Relaxed structures: P31c Ge3N4(10-10) on Pnma GdScO3(001)

1 cell of Ge3N4(10-10) on 1 of GdScO3(001), with [0001] along [100]; the film is strained by −3.3% and −3.6% in the plane and +2.5% along its normal. The learned potential PET-MAD placed the film on the substrate, for up to three pairs of terminations. DFT then relaxed up to 6 Å on each side of the interface, with the rest of the substrate held and the rest of the film rigid, and the same atoms of each slab alone.

The interface (14 Gd, 36 Ge, 48 N, 42 O and 14 Sc atoms), relaxed in r2SCAN+rVV10:
154
Lattice="5.7402 0 0 0 7.9097 0 0 0 53.76" pbc="T T F"
O 2.095 0.186 6.704
O 2.091 3.765 6.698
O 0.332 5.931 6.959
Gd 3.09 1.98 7.43
Sc 0.225 3.996 7.474
Gd 2.606 5.934 7.478
Sc 0.225 7.867 7.48
O 5.368 1.976 7.75
O 4.079 4.5 8.543
O 4.083 7.359 8.545
O 1.089 4.39 9.232
O 1.095 7.461 9.23
O 2.531 1.977 9.5
Gd 5.375 5.927 10.011
Sc 2.909 3.97 10.173
Sc 2.911 7.892 10.174
Gd 0.374 1.979 10.286
O 3.208 5.932 10.878
O 4.622 0.579 11.216
O 4.623 3.38 11.216
O 1.757 0.512 11.831
O 1.757 3.443 11.831
O 0.299 5.932 12.191
Gd 3.228 1.977 12.772
Sc 0 0 12.872
Sc 0 3.955 12.872
Gd 2.512 5.932 12.971
O 5.441 1.977 13.552
O 3.983 4.467 13.912
O 3.983 7.398 13.912
O 1.113 4.467 14.556
O 1.113 7.398 14.556
O 2.571 1.977 14.917
Gd 5.382 5.932 15.498
Sc 2.87 0 15.597
Sc 2.87 3.955 15.597
Gd 0.358 1.977 15.697
O 3.169 5.932 16.277
O 4.627 0.512 16.638
O 4.627 3.443 16.638
O 1.757 0.512 17.282
O 1.757 3.443 17.282
O 0.299 5.932 17.643
Gd 3.228 1.977 18.223
Sc 0 0 18.323
Sc 0 3.955 18.323
Gd 2.512 5.932 18.422
O 5.441 1.977 19.003
O 3.983 4.467 19.364
O 3.983 7.398 19.364
O 1.113 4.576 20.006
O 1.064 7.416 20.004
O 2.552 1.988 20.37
Sc 2.852 0.015 20.956
Sc 2.816 3.951 21.023
Gd 5.376 6.023 21.035
Gd 0.33 1.84 21.229
O 3.161 5.916 21.673
O 4.53 0.464 22.023
O 4.618 3.43 22.091
O 1.769 0.359 22.658
O 1.585 3.342 22.665
Gd 3.294 1.789 23.463
Sc 5.7 3.933 23.728
O 0.246 5.964 23.657
Gd 2.482 6.301 23.709
O 3.559 4.239 24.401
O 5.394 1.972 24.461
O 3.541 7.846 24.802
Sc 5.359 7.42 25.182
Ge 2.909 4.055 26.01
N 1.064 3.697 26.093
Ge 5.636 2.294 26.204
N 0.364 0.694 26.78
N 2.456 5.712 26.751
N 5.168 6.002 26.775
N 4.027 2.942 26.868
Ge 0.827 5.105 27.372
Ge 3.792 6.091 27.941
Ge 5.653 0.48 28.516
Ge 3.879 3.034 28.689
N 4.022 7.618 28.853
N 0.894 4.705 29.19
N 3.797 4.758 29.232
N 5.302 2.108 29.281
N 2.421 2.173 29.264
N 1.2 7.545 29.479
Ge 2.759 0.5 29.881
Ge 0.965 3.03 29.891
Ge 0.945 6.043 30.435
Ge 3.835 5.044 31.028
N 2.381 5.946 31.555
N 5.271 6.02 31.561
N 3.115 0.734 31.666
N 1.098 2.966 31.705
N 3.997 3.538 32.032
Ge 2.683 2.354 32.369
Ge 2.685 7.266 32.783
Ge 5.555 3.311 32.942
Ge 5.553 6.31 33.356
N 1.128 7.494 33.693
N 3.968 6.921 34.019
N 0.244 4.69 34.058
N 5.249 1.988 34.167
N 2.401 2.063 34.164
Ge 0.965 1.084 34.702
Ge 3.818 2.125 35.277
Ge 5.627 4.488 35.846
Ge 3.83 7.01 35.841
N 4.039 3.663 36.189
N 0.948 0.787 36.51
N 3.818 0.786 36.502
N 2.421 6.151 36.538
N 5.292 6.152 36.474
N 1.167 3.664 36.823
Ge 2.757 4.487 37.167
Ge 0.961 7.01 37.171
Ge 0.947 2.126 37.734
Ge 3.836 1.083 38.31
N 2.381 1.991 38.842
N 5.271 2.065 38.848
N 3.115 4.689 38.953
N 1.098 6.921 38.993
N 3.997 7.493 39.32
Ge 2.683 6.308 39.656
Ge 2.685 3.311 40.071
Ge 5.555 7.266 40.23
Ge 5.553 2.355 40.644
N 1.128 3.539 40.981
N 0.244 0.735 41.346
N 3.968 2.966 41.307
N 5.249 5.943 41.455
N 2.401 6.018 41.452
Ge 0.965 5.049 41.965
Ge 3.826 6.092 42.572
Ge 5.653 0.526 43.151
Ge 3.863 3.046 43.157
N 4.066 7.615 43.506
N 5.394 2.237 43.656
N 1.021 4.773 43.737
N 3.913 4.745 43.778
N 2.624 2.23 44.222
N 1.185 7.708 44.17
Ge 1.028 3.09 44.36
Ge 2.91 0.123 44.902
Ge 1.016 6.114 44.984
Ge 3.867 5.236 45.579
N 2.57 6.361 45.831
N 1.19 3.066 46.237
N 5.514 5.75 46.235
Ge 2.954 2.414 46.272
N 3.57 0.818 46.441
N 3.92 3.827 46.809
Ge 5.728 4.107 47.084

The strained slab of P31c Ge3N4(10-10) alone (36 Ge and 48 N atoms), relaxed in r2SCAN+rVV10:
84
Lattice="5.7402 0 0 0 7.9097 0 0 0 34.56" pbc="T T F"
Ge 2.815 4.06 6.904
N 1.036 3.814 6.987
N 0.734 0.784 7.339
Ge 0.109 2.373 7.536
N 4.062 3.005 7.54
N 2.596 5.726 7.585
N 5.377 6.35 7.918
Ge 0.924 5.233 8.229
Ge 3.851 6.119 8.83
Ge 0.041 0.098 8.87
Ge 3.905 3.071 9.447
N 5.508 2.232 9.552
N 4.058 7.712 9.617
N 1.004 4.736 10.015
N 2.521 2.224 10.131
N 3.859 4.76 10.053
N 1.21 7.582 10.246
Ge 0.995 3.039 10.647
Ge 2.781 0.512 10.651
Ge 0.941 6.089 11.227
Ge 3.821 5.035 11.836
N 2.366 5.934 12.338
N 5.256 6.008 12.344
N 3.1 0.722 12.449
N 1.084 2.954 12.489
N 3.983 3.526 12.816
Ge 2.668 2.342 13.152
Ge 2.671 7.254 13.567
Ge 5.541 3.299 13.726
Ge 5.539 6.298 14.14
N 1.113 7.482 14.476
N 0.23 4.678 14.842
N 3.953 6.909 14.803
N 2.387 2.051 14.948
N 5.234 1.976 14.951
Ge 0.951 1.072 15.486
Ge 3.804 2.114 16.061
Ge 5.613 4.476 16.629
Ge 3.816 6.998 16.624
N 4.024 3.651 16.973
N 0.934 0.775 17.294
N 3.804 0.774 17.286
N 2.407 6.139 17.322
N 5.277 6.14 17.258
N 1.153 3.652 17.607
Ge 2.743 4.475 17.95
Ge 0.947 6.998 17.955
Ge 0.932 2.114 18.518
Ge 3.822 1.071 19.093
N 2.366 1.979 19.626
N 5.256 2.053 19.632
N 3.1 4.677 19.737
N 1.084 6.909 19.777
N 3.983 7.481 20.104
Ge 2.668 6.296 20.44
Ge 2.671 3.299 20.854
Ge 5.541 7.254 21.013
Ge 5.539 2.343 21.427
N 1.113 3.527 21.764
N 0.23 0.723 22.129
N 3.953 2.954 22.091
N 5.234 5.931 22.239
N 2.387 6.006 22.236
Ge 0.951 5.037 22.748
Ge 3.812 6.08 23.356
Ge 5.638 0.514 23.935
Ge 3.849 3.034 23.941
N 4.051 7.603 24.289
N 5.38 2.226 24.44
N 1.007 4.761 24.521
N 3.898 4.733 24.562
N 2.61 2.218 25.005
N 1.171 7.696 24.954
Ge 1.014 3.078 25.144
Ge 2.895 0.112 25.686
Ge 1.002 6.102 25.767
Ge 3.853 5.224 26.363
N 2.555 6.349 26.614
N 1.176 3.054 27.021
N 5.5 5.738 27.019
Ge 2.94 2.402 27.055
N 3.556 0.806 27.225
N 3.905 3.815 27.592
Ge 5.713 4.095 27.867
